Relaxed point defects in Ga3AlN4 (Pm)

Each is one defect in a periodic cell, named by the atoms that it adds and removes. Nearby atoms may have rearranged, and its site needn't be the most stable one. Unless it was free, the lattice is the bulk crystal's, which may come from another functional.

Sb in place of one Al atom (Al19Ga60N80Sb, charge +2), relaxed in r2SCAN:
160
Lattice="0 12.6535 0 -10.2744 6.3268 -5.4772 -5.1464 6.3268 10.9538" pbc="T T T"
Ga -10.285 11.077 -2.754
N -8.323 11.067 -2.794
Ga -10.276 14.234 -2.757
N -8.322 14.234 -2.793
Ga -10.284 17.391 -2.754
N -8.323 17.401 -2.794
Ga -10.372 7.906 -2.723
N -8.364 7.907 -2.695
Ga -5.084 7.909 -2.685
Ga -7.697 6.263 -1.769
N -5.763 6.326 -1.835
N -10.904 9.499 -1.825
N -5.763 9.491 -1.835
Ga -7.697 9.552 -1.768
N -10.896 12.653 -1.835
Ga -7.705 12.665 -1.824
N -5.755 12.652 -1.837
N -10.897 15.815 -1.835
Ga -7.704 15.803 -1.825
N -5.755 15.819 -1.837
N -10.905 18.968 -1.825
N -3.165 3.164 0.031
Ga -0.099 3.193 -0.02
Ga -5.135 6.326 0.017
N -3.177 6.328 0.033
Ga -0.006 6.338 -0.002
Ga -10.288 9.491 0.013
Ga -5.135 9.493 0.017
N -3.177 9.488 0.033
Ga -0.006 9.48 -0.002
Ga -0.099 12.624 -0.02
Ga -10.277 12.654 -0.004
N -8.312 12.655 0.033
Ga -5.137 12.654 0.002
N -3.165 12.653 0.032
Ga -10.277 15.815 -0.004
N -8.312 15.815 0.032
Ga -5.137 15.819 0.002
Ga -10.288 18.977 0.014
N -8.32 6.323 0.051
N -8.32 9.493 0.052
N -0.661 1.582 0.898
N -5.822 4.745 0.899
Al -2.589 4.752 0.904
N -0.691 4.757 0.904
Al -7.714 7.908 0.914
N -5.825 7.909 0.899
Al -2.578 7.908 0.903
N -0.686 7.909 0.901
Al -12.858 11.068 0.883
N -10.967 11.076 0.897
Al -7.713 11.083 0.911
N -5.822 11.073 0.899
Al -2.589 11.065 0.904
N -0.691 11.061 0.904
Al -12.853 14.235 0.879
N -10.963 14.235 0.899
Al -7.707 14.235 0.898
N -5.814 14.236 0.896
Al -2.588 14.235 0.899
Al -12.858 17.402 0.883
N -10.967 17.393 0.898
Al -7.713 17.388 0.911
Al -12.859 20.561 0.895
N -10.966 20.561 0.9
Ga -5.141 4.745 2.722
N -3.19 4.746 2.687
N -8.33 7.909 2.691
Ga -5.139 7.906 2.723
N -3.188 7.906 2.686
N -13.473 11.06 2.674
Ga -10.272 11.064 2.704
N -8.327 11.075 2.691
Ga -5.142 11.067 2.721
N -3.191 11.067 2.687
N -13.47 14.235 2.683
Ga -10.262 14.238 2.702
N -8.322 14.236 2.684
Ga -5.136 14.233 2.718
N -3.177 14.233 2.685
N -13.473 17.412 2.674
Ga -10.272 17.41 2.705
N -8.327 17.397 2.691
N -13.468 20.562 2.682
Ga -10.279 20.565 2.717
Ga -2.591 3.169 3.649
N -5.764 6.325 3.643
Ga -2.576 6.327 3.643
N -10.904 9.495 3.642
Ga -7.712 9.491 3.644
N -5.764 9.488 3.643
Ga -2.576 9.486 3.643
Ga -12.834 12.633 3.551
Ga -2.593 12.644 3.649
N -10.902 12.659 3.641
Ga -7.699 12.657 3.634
N -5.756 12.653 3.643
Ga -12.836 15.839 3.551
N -10.904 15.816 3.641
Ga -7.699 15.817 3.633
N -5.756 15.814 3.643
Ga -12.85 18.99 3.634
N -10.903 18.98 3.642
Ga -7.712 18.983 3.644
Ga -12.852 22.136 3.634
Ga -10.227 12.593 5.438
Ga -10.227 15.882 5.437
Ga -5.142 6.325 5.473
N -3.179 6.326 5.509
Ga -10.274 9.481 5.468
N -8.319 9.492 5.51
Ga -5.143 9.488 5.473
N -3.179 9.489 5.509
N -13.495 12.58 5.461
N -8.304 12.654 5.508
Ga -5.142 12.654 5.477
N -3.181 12.655 5.509
N -8.304 15.818 5.508
Ga -5.142 15.814 5.477
N -3.181 15.814 5.509
N -13.496 15.892 5.461
N -13.462 18.992 5.501
Ga -10.274 18.992 5.469
N -8.319 18.98 5.51
N -13.462 22.133 5.501
Al -7.719 7.909 6.372
N -5.828 7.907 6.372
Al -12.845 10.999 6.393
N -10.969 11.079 6.374
Al -7.71 11.066 6.376
N -5.827 11.071 6.371
Sb -12.867 14.236 6.378
N -10.874 14.237 6.376
Al -7.708 14.236 6.377
N -5.827 14.234 6.376
N -10.97 17.395 6.375
Al -7.711 17.406 6.376
N -5.827 17.398 6.372
Al -12.846 17.474 6.393
Al -12.858 20.563 6.376
N -10.969 20.563 6.372
Ga -5.157 7.909 8.182
Ga -10.271 11.066 8.196
N -8.33 11.076 8.159
Ga -5.152 11.081 8.183
N -8.317 14.235 8.166
Ga -5.144 14.236 8.192
Ga -10.271 17.405 8.197
N -8.329 17.393 8.16
Ga -5.152 17.392 8.184
Ga -10.284 20.562 8.19
N -8.335 20.562 8.157
Ga -7.734 9.489 9.11
N -5.775 9.493 9.104
Ga -7.708 12.646 9.128
N -5.764 12.654 9.12
Ga -7.708 15.823 9.129
N -5.764 15.818 9.121
Ga -7.734 18.982 9.11
N -5.775 18.98 9.105

Sb in place of one Al atom (Al19Ga60N80Sb, charge +1, atomic moments summing to 0.7 μB), relaxed in r2SCAN:
160
Lattice="0 12.6535 0 -10.2744 6.3268 -5.4772 -5.1464 6.3268 10.9538" pbc="T T T"
Ga -10.282 11.079 -2.759
N -8.322 11.077 -2.79
Ga -10.276 14.234 -2.758
N -8.321 14.234 -2.788
Ga -10.283 17.391 -2.757
N -8.323 17.392 -2.79
Ga -10.334 7.909 -2.748
N -8.35 7.908 -2.711
Ga -5.07 7.908 -2.685
Ga -7.699 6.284 -1.794
N -5.758 6.325 -1.829
N -10.902 9.496 -1.836
Ga -7.698 9.531 -1.794
N -5.757 9.491 -1.829
N -10.897 12.655 -1.832
Ga -7.706 12.663 -1.819
N -5.756 12.652 -1.833
N -10.898 15.814 -1.831
Ga -7.707 15.806 -1.819
N -5.756 15.819 -1.834
N -10.902 18.974 -1.836
N -3.171 3.166 0.031
Ga -0.089 3.213 -0.024
N -8.316 6.322 0.044
Ga -5.138 6.326 0.014
N -3.181 6.33 0.034
Ga -0.001 6.339 0.002
Ga -10.282 9.491 0
N -8.316 9.494 0.044
Ga -5.138 9.493 0.014
N -3.181 9.487 0.034
Ga -0.001 9.479 0.002
Ga -0.09 12.606 -0.024
Ga -10.279 12.656 0
N -8.314 12.656 0.038
Ga -5.139 12.655 0.003
N -3.171 12.651 0.031
Ga -10.279 15.814 0
N -8.315 15.815 0.038
Ga -5.139 15.819 0.003
Ga -10.282 18.979 0
N -0.664 1.583 0.882
N -5.825 4.744 0.901
Al -2.596 4.755 0.906
N -0.711 4.77 0.91
Al -7.717 7.908 0.907
N -5.827 7.909 0.9
Al -2.58 7.908 0.902
N -0.691 7.909 0.904
N -0.711 11.048 0.911
Al -12.856 11.064 0.877
N -10.965 11.073 0.893
Al -7.716 11.078 0.908
N -5.825 11.074 0.901
Al -2.596 11.062 0.906
Al -12.858 14.235 0.894
N -10.966 14.235 0.903
Al -7.714 14.235 0.904
N -5.822 14.236 0.897
Al -2.58 14.236 0.892
Al -12.855 17.406 0.877
N -10.964 17.397 0.893
Al -7.716 17.392 0.908
Al -12.856 20.562 0.888
N -10.963 20.562 0.892
Ga -5.142 4.746 2.722
N -3.194 4.748 2.689
N -8.331 7.909 2.687
Ga -5.141 7.906 2.721
N -3.19 7.907 2.686
N -13.47 11.049 2.654
Ga -10.278 11.067 2.707
N -8.329 11.074 2.689
Ga -5.143 11.068 2.722
N -3.195 11.067 2.69
N -13.473 14.235 2.693
Ga -10.276 14.237 2.715
N -8.328 14.236 2.688
Ga -5.135 14.234 2.714
N -3.179 14.234 2.676
N -13.469 17.422 2.655
Ga -10.277 17.407 2.708
N -8.328 17.398 2.689
N -13.467 20.562 2.672
Ga -10.282 20.564 2.712
Ga -2.585 3.166 3.639
N -5.765 6.326 3.644
Ga -2.576 6.329 3.644
N -10.904 9.492 3.641
Ga -7.714 9.49 3.643
N -5.766 9.488 3.644
Ga -2.576 9.486 3.644
Ga -12.852 12.616 3.58
Ga -2.586 12.649 3.64
N -10.905 12.654 3.647
Ga -7.701 12.656 3.635
N -5.756 12.655 3.639
N -10.905 15.82 3.647
Ga -7.701 15.818 3.635
N -5.756 15.814 3.639
Ga -12.852 15.855 3.579
Ga -12.855 18.992 3.634
N -10.903 18.982 3.641
Ga -7.714 18.983 3.643
Ga -12.857 22.134 3.634
N -13.553 12.429 5.42
N -13.553 16.042 5.419
Ga -5.141 6.327 5.475
N -3.178 6.328 5.509
Ga -10.275 9.483 5.47
N -8.317 9.49 5.509
Ga -5.141 9.488 5.475
N -3.178 9.488 5.509
Ga -10.222 12.605 5.452
N -8.288 12.646 5.505
Ga -5.141 12.654 5.474
N -3.178 12.657 5.498
N -8.289 15.824 5.505
Ga -5.142 15.814 5.474
N -3.179 15.812 5.498
Ga -10.222 15.867 5.452
N -13.461 19.021 5.501
Ga -10.274 18.989 5.47
N -8.316 18.981 5.51
N -13.461 22.103 5.501
Sb -12.854 14.236 6.281
Al -7.719 7.909 6.373
N -5.828 7.908 6.373
Al -12.852 10.975 6.387
N -10.968 11.072 6.376
Al -7.706 11.066 6.375
N -5.823 11.071 6.369
N -10.775 14.236 6.405
Al -7.711 14.236 6.38
N -5.824 14.235 6.374
N -10.968 17.4 6.376
Al -7.707 17.406 6.375
N -5.823 17.398 6.369
Al -12.852 17.496 6.387
Al -12.853 20.562 6.381
N -10.964 20.563 6.375
Ga -5.159 7.91 8.19
Ga -10.275 11.07 8.196
N -8.331 11.079 8.158
Ga -5.145 11.079 8.183
N -8.292 14.235 8.181
Ga -5.142 14.236 8.191
Ga -10.274 17.401 8.196
N -8.33 17.391 8.158
Ga -5.146 17.394 8.183
Ga -10.285 20.562 8.193
N -8.339 20.562 8.156
Ga -7.737 9.491 9.108
N -5.789 9.496 9.097
Ga -7.7 12.645 9.132
N -5.756 12.652 9.122
Ga -7.699 15.824 9.132
N -5.756 15.82 9.122
Ga -7.737 18.979 9.108
N -5.789 18.977 9.097

Sb in place of one Al atom (Al7Ga24N32Sb, charge +2), relaxed in HSE06:
64
Lattice="-5.1353 6.3268 -5.4771 -5.1353 -6.3268 -5.4771 -5.1427 6.3268 5.4768" pbc="T T T"
N -8.312 -1.576 -8.268
Ga -10.348 1.582 -8.207
N -8.344 1.582 -8.181
Ga -7.681 -0.058 -7.253
Ga -12.835 3.168 -7.306
N -10.888 3.173 -7.304
Ga -7.682 3.222 -7.253
Ga -5.217 -3.139 -5.496
Ga -10.273 0.008 -5.471
Ga -5.132 0.007 -5.468
Ga -10.273 3.155 -5.471
Ga -5.132 3.156 -5.469
N -13.474 6.266 -5.488
Ga -10.218 6.269 -5.514
N -8.285 6.327 -5.454
Ga -5.217 6.303 -5.497
N -8.311 -0.002 -5.433
N -8.311 3.166 -5.433
N -5.782 -4.745 -4.579
Al -7.706 -1.582 -4.571
N -5.813 -1.573 -4.575
N -10.951 1.582 -4.577
Al -7.704 1.582 -4.578
N -5.814 1.582 -4.576
Al -12.829 4.68 -4.56
Al -7.706 4.746 -4.571
N -5.813 4.737 -4.575
N -10.948 4.753 -4.58
N -8.323 -1.594 -2.791
Ga -5.128 -1.587 -2.764
N -3.177 -1.587 -2.791
Ga -10.274 1.582 -2.767
N -8.319 1.582 -2.785
Ga -5.124 1.582 -2.768
N -3.181 1.582 -2.797
Ga -10.269 4.749 -2.763
N -8.323 4.757 -2.791
Ga -5.128 4.751 -2.764
N -8.297 7.908 -2.789
Ga -10.219 7.909 -2.691
Ga -7.682 -0.016 -1.915
Ga -2.563 0.011 -1.85
Ga -7.682 3.18 -1.915
Ga -2.563 3.152 -1.85
N -5.749 0.001 -1.835
N -10.893 3.166 -1.849
N -5.749 3.162 -1.836
N -10.89 6.328 -1.834
Ga -7.7 6.322 -1.828
N -5.752 6.318 -1.827
N -10.891 9.489 -1.834
N -8.339 3.225 -0.011
Ga -5.083 3.221 -0.038
N -3.149 3.163 0.023
N -8.314 6.333 0.024
N -8.314 9.484 0.024
Sb -7.708 1.582 0.905
N -5.725 1.582 0.899
Al -2.565 1.582 0.898
N -5.813 4.738 0.897
Al -7.694 4.811 0.917
Al -7.71 7.909 0.895
Ga -5.134 4.742 2.714
N -5.758 6.324 3.628

Sb in place of one Al atom (Al7Ga24N32Sb, charge +1, atomic moments summing to 0.7 μB), loosely relaxed in HSE06:
64
Lattice="-5.1353 6.3268 -5.4771 -5.1353 -6.3268 -5.4771 -5.1427 6.3268 5.4768" pbc="T T T"
N -8.311 -1.58 -8.266
Ga -10.314 1.582 -8.22
N -8.328 1.581 -8.198
Ga -7.685 -0.036 -7.272
Ga -12.831 3.169 -7.3
N -10.883 3.171 -7.305
Ga -7.685 3.199 -7.272
Ga -5.21 -3.121 -5.499
Ga -10.268 0.008 -5.473
Ga -5.128 0.008 -5.462
Ga -10.268 3.155 -5.473
Ga -5.128 3.156 -5.462
N -13.532 6.12 -5.528
Ga -10.216 6.284 -5.496
N -8.274 6.32 -5.458
Ga -5.21 6.284 -5.498
N -8.31 0.001 -5.435
N -8.31 3.162 -5.436
N -5.786 -4.745 -4.588
Al -7.71 -1.578 -4.575
N -5.828 -1.56 -4.563
N -10.948 1.582 -4.573
Al -7.708 1.582 -4.571
N -5.819 1.581 -4.568
Al -12.837 4.66 -4.567
N -10.949 4.747 -4.577
Al -7.709 4.741 -4.575
N -5.828 4.724 -4.563
N -8.324 -1.604 -2.805
Ga -5.128 -1.584 -2.76
N -3.176 -1.584 -2.79
Ga -10.27 1.582 -2.758
N -8.316 1.582 -2.775
Ga -5.136 1.582 -2.756
N -3.188 1.582 -2.792
Ga -10.267 4.75 -2.76
Ga -5.128 4.747 -2.76
N -8.324 4.768 -2.805
N -8.272 7.909 -2.775
Ga -10.2 7.909 -2.688
Ga -7.7 -0.033 -1.886
N -10.906 3.166 -1.856
Ga -7.7 3.197 -1.886
N -5.754 -0.002 -1.824
Ga -2.568 0.009 -1.847
N -5.753 3.165 -1.825
Ga -2.568 3.155 -1.847
N -10.887 6.328 -1.825
Ga -7.696 6.322 -1.823
N -5.748 6.32 -1.828
N -10.887 9.489 -1.825
N -8.398 3.372 -0.053
Ga -5.08 3.205 -0.019
N -3.139 3.17 0.019
N -8.312 6.363 0.028
N -8.312 9.455 0.029
Sb -7.704 1.582 0.807
N -5.636 1.581 0.934
Al -2.569 1.582 0.9
N -5.815 4.743 0.9
Al -7.702 4.831 0.909
Al -7.707 7.909 0.904
Ga -5.132 4.74 2.717
N -5.771 6.324 3.622

Sb in place of one Al atom (Al7Ga24N32Sb), loosely relaxed in HSE06:
64
Lattice="-5.1353 6.3268 -5.4771 -5.1353 -6.3268 -5.4771 -5.1427 6.3268 5.4768" pbc="T T T"
N -8.319 -1.557 -8.284
Ga -10.418 1.582 -8.24
N -8.458 1.581 -8.177
Ga -7.682 -3.148 -7.359
Ga -7.724 -0.011 -7.276
Ga -12.818 3.188 -7.273
N -10.885 3.196 -7.292
Ga -7.724 3.173 -7.277
Ga -5.286 -3.163 -5.484
Ga -5.135 0.007 -5.475
Ga -10.278 3.166 -5.468
Ga -5.135 3.157 -5.475
N -8.196 6.207 -5.528
N -13.593 6.254 -5.499
Ga -10.151 6.28 -5.512
N -8.319 0.021 -5.427
N -8.319 3.142 -5.427
N -5.925 -4.745 -4.582
Al -7.689 -1.547 -4.576
N -5.814 -1.547 -4.559
N -10.964 1.582 -4.583
Al -7.706 1.582 -4.568
N -5.815 1.582 -4.571
Al -12.868 4.732 -4.582
Al -7.689 4.71 -4.576
N -5.814 4.71 -4.559
N -10.971 4.772 -4.59
N -8.332 -1.597 -2.798
Ga -5.131 -1.574 -2.757
N -3.184 -1.606 -2.807
Ga -10.27 1.582 -2.771
N -8.318 1.582 -2.783
N -3.196 1.582 -2.793
Ga -5.131 4.738 -2.757
Ga -10.282 4.767 -2.772
N -8.332 4.76 -2.798
Ga -5.146 1.582 -2.748
Ga -10.148 7.909 -2.703
N -8.202 7.909 -2.65
Ga -7.727 -0.018 -1.86
Ga -2.547 -0.016 -1.882
N -10.892 3.169 -1.88
Ga -7.727 3.181 -1.86
N -5.774 0.003 -1.819
N -5.774 3.161 -1.82
N -10.912 6.344 -1.838
Ga -7.682 6.302 -1.796
N -5.75 6.294 -1.814
N -10.912 9.472 -1.837
N -3.06 3.283 -0.051
Ga -0.15 -0.001 -0.007
N -8.458 3.237 -0.022
Ga -5.016 3.211 -0.035
N -8.321 6.325 0.049
Ga -5.143 6.325 0.009
N -8.321 9.492 0.049
Sb -7.626 1.582 0.9
N -4.852 1.582 0.896
Al -2.838 1.582 0.896
N -5.835 4.719 0.887
Al -7.733 4.758 0.895
Al -7.724 7.909 0.901
Ga -5.147 4.723 2.705
N -5.757 6.321 3.597

Sb in place of one Al atom (Al7Ga24N32Sb, charge -1, atomic moments summing to 0.5 μB), loosely relaxed in HSE06:
64
Lattice="-5.1353 6.3268 -5.4771 -5.1353 -6.3268 -5.4771 -5.1427 6.3268 5.4768" pbc="T T T"
N -8.319 -1.558 -8.273
Ga -10.408 1.584 -8.232
N -8.497 1.587 -8.167
Ga -7.691 -3.14 -7.346
Ga -7.735 0.028 -7.311
Ga -7.737 3.142 -7.307
Ga -12.838 3.194 -7.266
N -10.909 3.204 -7.288
Ga -5.281 -3.158 -5.471
Ga -5.137 0.005 -5.466
Ga -10.276 3.165 -5.475
Ga -5.137 3.16 -5.468
N -13.622 6.189 -5.489
N -8.198 6.202 -5.514
Ga -5.282 6.323 -5.472
N -8.319 0.022 -5.432
N -8.319 3.145 -5.43
N -5.941 -4.744 -4.578
Al -7.7 -1.536 -4.567
N -5.831 -1.542 -4.551
N -10.97 1.582 -4.584
Al -7.717 1.583 -4.57
N -5.823 1.583 -4.566
Al -12.874 4.733 -4.569
Al -7.699 4.702 -4.564
N -5.83 4.708 -4.553
N -10.97 4.768 -4.585
N -8.334 -1.584 -2.79
Ga -5.131 -1.58 -2.759
N -3.184 -1.6 -2.794
Ga -10.275 1.583 -2.77
N -8.333 1.583 -2.793
N -3.196 1.583 -2.782
N -8.333 4.747 -2.786
Ga -5.13 4.746 -2.76
Ga -10.279 4.762 -2.761
Ga -5.151 1.583 -2.74
Ga -10.185 7.909 -2.712
N -8.22 7.909 -2.64
Ga -2.556 -0.019 -1.867
N -10.902 3.165 -1.873
Ga -7.725 0.01 -1.819
N -5.762 -0.009 -1.83
Ga -7.724 3.153 -1.812
N -5.761 3.175 -1.831
N -10.912 6.338 -1.825
Ga -7.702 6.299 -1.789
N -5.773 6.29 -1.812
N -10.913 9.481 -1.827
Ga -5.019 -0.048 -0.042
Ga -5.02 3.214 -0.044
N -8.486 3.298 -0.003
N -3.063 3.29 -0.04
Ga -5.14 6.326 0.002
N -8.323 6.334 0.066
N -8.323 9.484 0.066
Sb -7.504 1.572 0.759
N -4.831 1.585 0.89
Al -2.837 1.584 0.907
N -5.837 4.724 0.892
Al -7.741 4.759 0.909
Al -7.728 7.91 0.91
Ga -5.144 4.731 2.714
N -5.768 6.327 3.604

Sb in place of one Al atom (Al7Ga24N32Sb, charge -2), loosely relaxed in HSE06:
64
Lattice="-5.1353 6.3268 -5.4771 -5.1353 -6.3268 -5.4771 -5.1427 6.3268 5.4768" pbc="T T T"
N -8.305 -1.553 -8.275
Ga -10.388 1.582 -8.2
N -8.584 1.584 -7.838
Ga -7.685 -3.138 -7.353
Ga -7.735 0.035 -7.293
Ga -7.736 3.132 -7.289
Ga -12.851 3.197 -7.265
N -10.935 3.219 -7.288
Ga -5.267 -3.168 -5.477
Ga -10.259 0 -5.492
Ga -5.139 -0.002 -5.47
Ga -10.259 3.163 -5.491
Ga -5.139 3.165 -5.47
N -13.633 6.142 -5.531
N -8.195 6.217 -5.517
N -8.311 -0.016 -5.39
N -8.311 3.18 -5.389
N -5.929 -4.745 -4.567
Al -7.693 -1.556 -4.553
N -5.827 -1.555 -4.564
N -10.967 1.582 -4.599
Al -7.726 1.582 -4.589
N -5.826 1.582 -4.578
Al -12.872 4.741 -4.574
Al -7.693 4.719 -4.551
N -5.827 4.719 -4.565
N -10.966 4.772 -4.597
N -8.332 -1.588 -2.789
Ga -5.117 -1.603 -2.779
N -3.17 -1.607 -2.796
Ga -10.273 1.582 -2.786
N -8.342 1.581 -2.823
Ga -5.141 1.582 -2.755
N -3.186 1.582 -2.788
N -8.331 4.75 -2.786
Ga -10.271 4.76 -2.77
Ga -5.117 4.767 -2.78
Ga -10.215 7.908 -2.722
N -8.24 7.908 -2.639
N -5.723 -0.029 -1.869
Ga -2.55 -0.023 -1.874
N -10.901 3.161 -1.883
N -5.722 3.193 -1.87
Ga -7.695 0.038 -1.82
Ga -7.693 3.122 -1.814
N -10.905 6.332 -1.827
Ga -7.714 6.293 -1.787
N -5.798 6.272 -1.811
N -10.906 9.485 -1.828
Ga -5.012 -0.051 -0.066
Ga -5.013 3.215 -0.067
Ga -0.131 0.004 -0.001
N -8.499 3.345 -0.046
N -3.059 3.274 -0.042
N -8.326 6.337 0.072
N -8.326 9.479 0.073
Sb -7.408 1.577 0.558
N -4.85 1.583 0.884
Al -2.831 1.582 0.916
N -5.832 4.718 0.88
Al -7.737 4.75 0.905
Al -7.721 7.908 0.904
Ga -5.136 4.731 2.706
N -5.766 6.329 3.594

Ru in place of one Ga atom (Al8Ga23N32Ru, charge -1, atomic moments summing to 1.7 μB), loosely relaxed in r2SCAN:
64
Lattice="-5.1353 6.3268 -5.4771 -5.1353 -6.3268 -5.4771 -5.1427 6.3268 5.4768" pbc="T T T"
N -8.35 -1.737 -8.395
N -8.35 1.737 -8.391
Ga -10.25 1.611 -8.268
Ga -7.701 -3.159 -7.319
N -10.899 3.165 -7.311
Ga -7.701 3.161 -7.32
Ru -7.84 -0.003 -7.228
Ga -5.154 0.001 -5.486
Ga -10.27 3.156 -5.483
N -13.445 6.328 -5.462
N -8.313 6.328 -5.455
Ga -10.266 0.001 -5.427
N -8.31 3.169 -5.442
N -8.357 0.002 -5.182
N -5.836 -4.746 -4.601
Al -7.701 -1.597 -4.555
N -5.808 -1.589 -4.569
N -10.976 1.595 -4.57
Al -7.7 1.6 -4.554
N -5.808 1.59 -4.569
Al -12.842 4.728 -4.621
N -10.951 4.743 -4.598
N -5.836 4.748 -4.602
Al -7.721 4.752 -4.59
N -8.32 -1.61 -2.765
Ga -5.127 -1.581 -2.755
N -3.182 -1.557 -2.789
Ga -10.267 1.591 -2.762
N -8.32 1.612 -2.764
Ga -5.127 1.583 -2.755
N -3.182 1.559 -2.789
Ga -5.115 4.718 -2.792
Ga -10.3 4.758 -2.761
N -8.319 4.77 -2.801
Ga -10.301 7.897 -2.761
N -8.319 7.884 -2.801
Ga -7.716 0.001 -1.852
N -5.764 0.001 -1.839
Ga -2.559 0.001 -1.837
N -10.893 3.163 -1.837
Ga -7.71 3.191 -1.84
N -5.764 3.163 -1.834
N -10.897 6.327 -1.829
Ga -7.67 6.327 -1.834
N -5.679 6.327 -1.832
N -10.893 9.492 -1.837
Ga -7.711 9.464 -1.84
Ga -10.271 0.001 -0.007
Ga -5.139 0.001 -0.009
Ga -10.273 3.166 -0.008
N -8.314 3.188 0.003
Ga -5.135 3.173 -0.005
N -3.175 3.16 0.035
N -8.304 6.327 0.019
Ga -10.273 9.489 -0.009
N -8.315 9.467 0.002
Al -7.707 1.6 0.858
N -5.816 1.586 0.88
Al -2.586 1.577 0.888
Al -7.725 4.745 0.902
N -5.84 4.734 0.907
Al -7.726 7.91 0.902
Ga -5.131 4.738 2.715
N -5.749 6.328 3.635

Ru in place of one Ga atom (Al8Ga23N32Ru, charge +1), loosely relaxed in r2SCAN:
64
Lattice="-5.1353 6.3268 -5.4771 -5.1353 -6.3268 -5.4771 -5.1427 6.3268 5.4768" pbc="T T T"
N -8.306 -1.575 -8.277
N -8.344 1.591 -8.273
Ru -10.37 1.591 -8.248
Ga -7.701 -3.156 -7.317
Ga -7.705 -0.002 -7.307
N -10.896 3.21 -7.297
Ga -7.703 3.185 -7.309
N -13.437 6.333 -5.455
N -8.309 6.333 -5.454
Ga -10.246 0.004 -5.44
N -8.296 0.008 -5.444
Ga -10.245 3.177 -5.44
N -8.295 3.174 -5.445
N -5.824 -4.736 -4.641
Al -7.704 -1.577 -4.583
N -5.812 -1.573 -4.585
N -10.953 1.59 -4.589
Al -7.699 1.592 -4.58
N -5.813 1.593 -4.58
Al -12.842 4.753 -4.586
N -10.954 4.754 -4.588
Al -7.705 4.759 -4.582
N -5.813 4.757 -4.585
N -8.323 -1.567 -2.801
N -3.172 -1.569 -2.799
Ga -5.11 -1.533 -2.782
Ga -10.267 1.593 -2.767
N -8.319 1.592 -2.8
Ga -5.124 1.593 -2.768
N -3.177 1.592 -2.798
N -8.324 4.75 -2.8
Ga -5.109 4.716 -2.783
Ga -10.276 4.76 -2.769
Ga -10.253 7.917 -2.766
N -8.275 7.919 -2.797
Ga -7.705 0.015 -1.846
N -5.754 0.014 -1.837
Ga -2.566 0.015 -1.84
N -10.895 3.174 -1.848
Ga -7.705 3.169 -1.845
N -5.755 3.17 -1.837
N -10.892 6.347 -1.845
Ga -7.743 6.315 -1.823
N -5.762 6.299 -1.82
N -10.89 9.49 -1.846
Ga -7.742 9.522 -1.824
Ga -10.25 -0.024 -0.037
Ga -5.139 0.011 -0.004
Ga -10.251 3.207 -0.037
N -8.302 3.177 0.023
Ga -5.139 3.173 -0.004
N -3.174 3.176 0.024
Ga -10.28 6.345 -0.005
N -8.314 6.335 0.035
Ga -10.279 9.494 -0.006
N -8.313 9.5 0.034
Al -7.716 1.592 0.876
N -5.82 1.592 0.907
Al -2.606 1.591 0.871
Al -7.707 4.756 0.893
N -5.818 4.755 0.89
Al -7.712 7.918 0.894
Ga -5.14 4.753 2.709
N -5.759 6.338 3.63

Ru in place of one Ga atom (Al8Ga23N32Ru, charge +3, atomic moments summing to 1.8 μB), loosely relaxed in r2SCAN:
64
Lattice="-5.1353 6.3268 -5.4771 -5.1353 -6.3268 -5.4771 -5.1427 6.3268 5.4768" pbc="T T T"
N -8.317 -1.582 -8.274
N -8.427 1.583 -8.271
Ru -10.327 1.583 -8.237
Ga -7.69 -0.067 -7.272
N -10.874 3.134 -7.336
Ga -7.69 3.232 -7.273
Ga -5.14 0.02 -5.48
Ga -5.14 3.146 -5.48
Ga -10.243 0.004 -5.396
N -8.306 0.003 -5.444
Ga -10.243 3.162 -5.397
N -8.306 3.164 -5.445
N -13.447 6.323 -5.45
N -8.305 6.329 -5.447
Al -7.713 -1.589 -4.577
N -5.822 -1.577 -4.583
N -10.961 1.583 -4.583
Al -7.698 1.584 -4.571
N -5.816 1.583 -4.574
Al -12.844 4.743 -4.586
N -10.956 4.74 -4.591
N -5.822 4.744 -4.583
Al -7.713 4.756 -4.577
N -5.794 -4.743 -4.546
N -8.324 -1.576 -2.794
N -3.181 -1.579 -2.798
Ga -5.107 -1.503 -2.805
Ga -10.266 1.583 -2.753
N -8.323 1.583 -2.796
Ga -5.131 1.583 -2.763
N -3.187 1.583 -2.797
Ga -10.282 4.743 -2.767
N -8.324 4.743 -2.795
Ga -5.107 4.669 -2.805
Ga -10.283 7.91 -2.77
N -8.308 7.91 -2.792
N -5.738 6.36 -1.859
Ga -7.71 0.008 -1.848
N -5.762 -0.003 -1.827
Ga -2.574 0.018 -1.835
Ga -2.575 3.148 -1.834
N -10.904 3.159 -1.834
Ga -7.71 3.158 -1.848
N -5.762 3.169 -1.827
N -10.905 6.337 -1.847
Ga -7.806 6.314 -1.825
N -10.905 9.483 -1.847
Ga -7.806 9.506 -1.825
Ga -5.138 0.001 0
Ga -10.242 3.243 -0.049
N -8.311 3.169 0.027
Ga -5.138 3.165 0.001
N -3.17 3.164 0.03
N -8.312 6.328 0.032
N -8.312 9.492 0.032
Ga -10.243 12.578 -0.05
Al -7.71 1.583 0.826
N -5.835 1.583 0.906
Al -2.649 1.583 0.886
Al -7.708 4.75 0.891
N -5.82 4.753 0.886
Al -7.719 7.91 0.901
Ga -5.146 4.75 2.71
N -5.768 6.334 3.642
